Relaxed crystal structures

CaGe2O5 (C2/c), relaxed in r2SCAN+rVV10:
{"group": "C2/c", "cell": {"a": 6.519, "b": 8.77, "c": 6.855, "beta": 112.94}, "sites": [["Ca", "4e", 0, 0.17, 0.25], ["Ge", "4b", 0.5, 0, 0.5], ["Ge", "4e", 0, 0.1851, 0.75], ["O", "4e", 0.5, 0.0697, 0.75], ["O", "8f", 0.1927, 0.0606, 0.9293], ["O", "8f", 0.393, 0.2015, 0.398]]}

LiTiCoGe (F-43m), relaxed in r2SCAN+rVV10:
{"group": "F-43m", "cell": {"a": 5.77}, "sites": [["Ge", "4a", 0, 0, 0], ["Ti", "4b", 0.5, 0.5, 0.5], ["Co", "4c", 0.25, 0.25, 0.25], ["Li", "4d", 0.75, 0.75, 0.75]]}

Li3Ti3Ta2Co5Ge5 (C2), relaxed in r2SCAN+rVV10:
{"group": "C2", "cell": {"a": 12.777, "b": 5.731, "c": 9.06, "beta": 135.03}, "sites": [["Ge", "2a", 0, 0, 0], ["Ge", "4c", 0.9015, 0.5078, 0.6041], ["Ge", "4c", 0.2988, 0.5042, 0.199], ["Ti", "2a", 0, 0.5273, 0], ["Ti", "4c", 0.9092, -0.0089, 0.6153], ["Ta", "4c", 0.2969, 0.0044, 0.1867], ["Co", "2b", 0, 0.7499, 0.5], ["Co", "4c", 0.0987, 0.2549, 0.9009], ["Co", "4c", 0.795, 0.7564, 0.6966], ["Li", "2b", 0, 0.2486, 0.5], ["Li", "4c", 0.8025, 0.2583, 0.6999]]}

Li3Ta3W2Fe5Ge5 (C2), relaxed in r2SCAN+rVV10:
{"group": "C2", "cell": {"a": 12.808, "b": 5.742, "c": 9.082, "beta": 135.03}, "sites": [["Ge", "2a", 0, 0, 0], ["Ge", "4c", 0.9026, 0.5022, 0.6065], ["Ge", "4c", 0.2994, 0.5003, 0.1973], ["Ta", "2a", 0, 0.5218, 0], ["Ta", "4c", 0.9078, 0.99, 0.6122], ["W", "4c", 0.298, -0.0005, 0.1881], ["Fe", "2b", 0, 0.7382, 0.5], ["Fe", "4c", 0.1037, 0.2514, 0.9048], ["Fe", "4c", 0.793, 0.7564, 0.6979], ["Li", "2b", 0, 0.2567, 0.5], ["Li", "4c", 0.799, 0.2485, 0.7024]]}

LiTaFeGe (F-43m), relaxed in r2SCAN+rVV10:
{"group": "F-43m", "cell": {"a": 5.84}, "sites": [["Ge", "4a", 0, 0, 0], ["Ta", "4b", 0.5, 0.5, 0.5], ["Fe", "4c", 0.25, 0.25, 0.25], ["Li", "4d", 0.75, 0.75, 0.75]]}

Li3Hf3Ta2Co5Ge5 (C2), relaxed in r2SCAN+rVV10:
{"group": "C2", "cell": {"a": 13.026, "b": 5.839, "c": 9.242, "beta": 135.03}, "sites": [["Ge", "2a", 0, 0, 0], ["Ge", "4c", 0.9018, 0.4951, 0.6041], ["Ge", "4c", 0.2994, 0.4961, 0.1987], ["Hf", "2a", 0, 0.5223, 0], ["Hf", "4c", 0.9096, 0.9825, 0.615], ["Ta", "4c", 0.2975, -0.0046, 0.1855], ["Co", "2b", 0, 0.729, 0.5], ["Co", "4c", 0.1047, 0.2477, 0.9062], ["Co", "4c", 0.7903, 0.7537, 0.6968], ["Li", "2b", 0, 0.2522, 0.5], ["Li", "4c", 0.799, 0.2443, 0.7021]]}

Li3Ti3Ta2Co5Ge5 (R3m), relaxed in r2SCAN:
{"group": "R3m", "cell": {"a": 4.05, "c": 49.809}, "sites": [["Ge", "3a", 0, 0, 0], ["Ge", "3a", 0, 0, 0.1984], ["Ge", "3a", 0, 0, 0.3986], ["Ge", "3a", 0, 0, 0.5996], ["Ge", "3a", 0, 0, 0.7996], ["Co", "3a", 0, 0, 0.0494], ["Co", "3a", 0, 0, 0.2492], ["Co", "3a", 0, 0, 0.449], ["Co", "3a", 0, 0, 0.6494], ["Co", "3a", 0, 0, 0.8488], ["Ti", "3a", 0, 0, 0.1015], ["Ti", "3a", 0, 0, 0.3018], ["Ta", "3a", 0, 0, 0.4975], ["Ta", "3a", 0, 0, 0.6979], ["Ti", "3a", 0, 0, 0.8997], ["Li", "3a", 0, 0, 0.5495], ["Li", "3a", 0, 0, 0.7495], ["Li", "3a", 0, 0, 0.9498]]}

Li3Hf3Ta2Co5Ge5 (R3m), relaxed in r2SCAN+rVV10:
{"group": "R3m", "cell": {"a": 4.128, "c": 50.463}, "sites": [["Ge", "3a", 0, 0, 0], ["Ge", "3a", 0, 0, 0.1959], ["Ge", "3a", 0, 0, 0.3969], ["Ge", "3a", 0, 0, 0.5988], ["Ge", "3a", 0, 0, 0.7988], ["Co", "3a", 0, 0, 0.0479], ["Co", "3a", 0, 0, 0.2483], ["Co", "3a", 0, 0, 0.4487], ["Co", "3a", 0, 0, 0.6499], ["Co", "3a", 0, 0, 0.8466], ["Hf", "3a", 0, 0, 0.1004], ["Hf", "3a", 0, 0, 0.3012], ["Ta", "3a", 0, 0, 0.4958], ["Ta", "3a", 0, 0, 0.6969], ["Hf", "3a", 0, 0, 0.8982], ["Li", "3a", 0, 0, 0.5467], ["Li", "3a", 0, 0, 0.7473], ["Li", "3a", 0, 0, 0.9489]]}

Li3Ti5Co3Ni2Ge5 (C2), relaxed in r2SCAN+rVV10:
{"group": "C2", "cell": {"a": 12.728, "b": 5.726, "c": 9.026, "beta": 134.97}, "sites": [["Ge", "2a", 0, 0, 0], ["Ge", "4c", 0.9012, 0.511, 0.6026], ["Ge", "4c", 0.2995, 0.5076, 0.1984], ["Ti", "2a", 0, 0.5347, 0], ["Ti", "4c", 0.9076, 0.9917, 0.6118], ["Ti", "4c", 0.2979, 0.0073, 0.1883], ["Co", "2b", 0, 0.7535, 0.5], ["Ni", "4c", 0.0975, 0.2592, 0.9013], ["Co", "4c", 0.7956, 0.7581, 0.6967], ["Li", "2b", 0, 0.2586, 0.5], ["Li", "4c", 0.8024, 0.2571, 0.7028]]}

Li3Hf5Co3Ni2Ge5 (C2), relaxed in r2SCAN+rVV10:
{"group": "C2", "cell": {"a": 13.154, "b": 5.91, "c": 9.33, "beta": 134.99}, "sites": [["Ge", "2a", 0, 0, 0], ["Ge", "4c", 0.8987, 0.5022, 0.5987], ["Ge", "4c", 0.3003, 0.5018, 0.2039], ["Hf", "2a", 0, 0.5304, 0], ["Hf", "4c", 0.909, 0.9854, 0.614], ["Hf", "4c", 0.2975, 0.0019, 0.1852], ["Co", "2b", 0, 0.7442, 0.5], ["Ni", "4c", 0.0959, 0.2558, 0.9017], ["Co", "4c", 0.7926, 0.7518, 0.6937], ["Li", "2b", 0, 0.2554, 0.5], ["Li", "4c", 0.8022, 0.2513, 0.702]]}

Li3Ti5Co3Ni2Ge5 (I-4m2), relaxed in r2SCAN:
{"group": "I-4m2", "cell": {"a": 4.036, "c": 28.794}, "sites": [["Co", "2a", 0, 0, 0], ["Co", "4e", 0, 0, 0.1993], ["Ni", "4e", 0, 0, 0.4004], ["Li", "2b", 0, 0, 0.5], ["Li", "4e", 0, 0, 0.3004], ["Ge", "2c", 0, 0.5, 0.25], ["Ge", "4f", 0, 0.5, 0.0499], ["Ge", "4f", 0, 0.5, 0.6492], ["Ti", "2d", 0, 0.5, 0.75], ["Ti", "4f", 0, 0.5, 0.1465], ["Ti", "4f", 0, 0.5, 0.5527]]}

Li4Ti4Ni5Ge5 (I-4), relaxed in r2SCAN+rVV10:
{"group": "I-4", "cell": {"a": 9.096, "c": 5.73}, "sites": [["Ge", "2a", 0, 0, 0], ["Ge", "8g", 0.3116, 0.8973, 0.5036], ["Ti", "8g", 0.3015, 0.8999, 0.0068], ["Ni", "2c", 0, 0.5, 0.25], ["Ni", "8g", 0.2046, 0.1044, 0.2414], ["Li", "8g", 0.1412, 0.0716, 0.6689]]}

Li4Ti4Ni5Ge5 (I-4), relaxed in r2SCAN:
{"group": "I-4", "cell": {"a": 9.123, "c": 5.747}, "sites": [["Ge", "2a", 0, 0, 0], ["Ge", "8g", 0.3116, 0.8972, 0.5039], ["Ti", "8g", 0.3015, 0.8999, 0.0069], ["Ni", "2c", 0, 0.5, 0.25], ["Ni", "8g", 0.2048, 0.1045, 0.241], ["Li", "8g", 0.1411, 0.0715, 0.6686]]}

Li3ScTi4Co2Ni3Ge5 (C2), relaxed in r2SCAN:
{"group": "C2", "cell": {"a": 12.835, "b": 5.782, "c": 9.113, "beta": 134.7}, "sites": [["Ge", "2a", 0, 0, 0], ["Ge", "4c", 0.9028, 0.5075, 0.6048], ["Ge", "4c", 0.3008, 0.5001, 0.2], ["Sc", "2a", 0, 0.5316, 0], ["Ti", "4c", 0.9053, 0.9908, 0.6124], ["Ti", "4c", 0.2945, -0.0046, 0.1844], ["Ni", "2b", 0, 0.7478, 0.5], ["Ni", "4c", 0.1003, 0.2456, 0.8987], ["Co", "4c", 0.7875, 0.7618, 0.6854], ["Li", "2b", 0, 0.2537, 0.5], ["Li", "4c", 0.7991, 0.252, 0.6998]]}

Li4Ta4Co4NiGe5 (I-4), relaxed in r2SCAN:
{"group": "I-4", "cell": {"a": 9.168, "c": 5.775}, "sites": [["Ge", "2a", 0, 0, 0], ["Ge", "8g", 0.3082, 0.8991, 0.5042], ["Ta", "8g", 0.2991, 0.8992, 0.0081], ["Ni", "2c", 0, 0.5, 0.25], ["Co", "8g", 0.2081, 0.1061, 0.2354], ["Li", "8g", 0.1342, 0.0683, 0.6621]]}

Li3ScTi4Co2Ni3Ge5 (C2), relaxed in r2SCAN+rVV10:
{"group": "C2", "cell": {"a": 12.801, "b": 5.765, "c": 9.088, "beta": 134.72}, "sites": [["Ge", "2a", 0, 0, 0], ["Ge", "4c", 0.9029, 0.5077, 0.605], ["Ge", "4c", 0.3007, 0.5002, 0.1999], ["Sc", "2a", 0, 0.5315, 0], ["Ti", "4c", 0.9053, 0.991, 0.6123], ["Ti", "4c", 0.2946, 0.9957, 0.1845], ["Ni", "2b", 0, 0.748, 0.5], ["Ni", "4c", 0.1002, 0.2459, 0.8987], ["Co", "4c", 0.7875, 0.7618, 0.6855], ["Li", "2b", 0, 0.2539, 0.5], ["Li", "4c", 0.7991, 0.2521, 0.6999]]}

Li3ScTi4Co2Ni3Ge5 (P1), relaxed in r2SCAN+rVV10:
{"group": "P1", "cell": {"a": 5.769, "b": 7.045, "c": 7.054, "alpha": 80.58, "beta": 114.21, "gamma": 114.25}, "sites": [["Li", "1a", 0.746, 0.5, 0.5], ["Li", "1a", 0.9447, 0.0957, 0.2949], ["Li", "1a", 0.5482, 0.8927, 0.7056], ["Ti", "1a", 0.4681, -0.0035, -0.0001], ["Ti", "1a", 0.106, 0.7964, 0.3893], ["Sc", "1a", 0.9238, 0.199, 0.618], ["Ti", "1a", 0.7077, 0.5892, 0.8166], ["Ti", "1a", 0.2956, 0.4004, 0.1861], ["Co", "1a", 0.4371, 0.1001, 0.2953], ["Co", "1a", 0.0457, 0.8792, 0.7], ["Ni", "1a", 0.2642, 0.504, 0.4991], ["Ni", "1a", 0.6498, 0.7008, 0.1009], ["Ni", "1a", 0.8419, 0.2909, 0.9109], ["Ge", "1a", 0.0014, -0.0084, 0.002], ["Ge", "1a", 0.5949, 0.7992, 0.395], ["Ge", "1a", 0.3988, 0.1937, 0.6038], ["Ge", "1a", 0.202, 0.5964, 0.8073], ["Ge", "1a", 0.795, 0.3975, 0.1997]]}
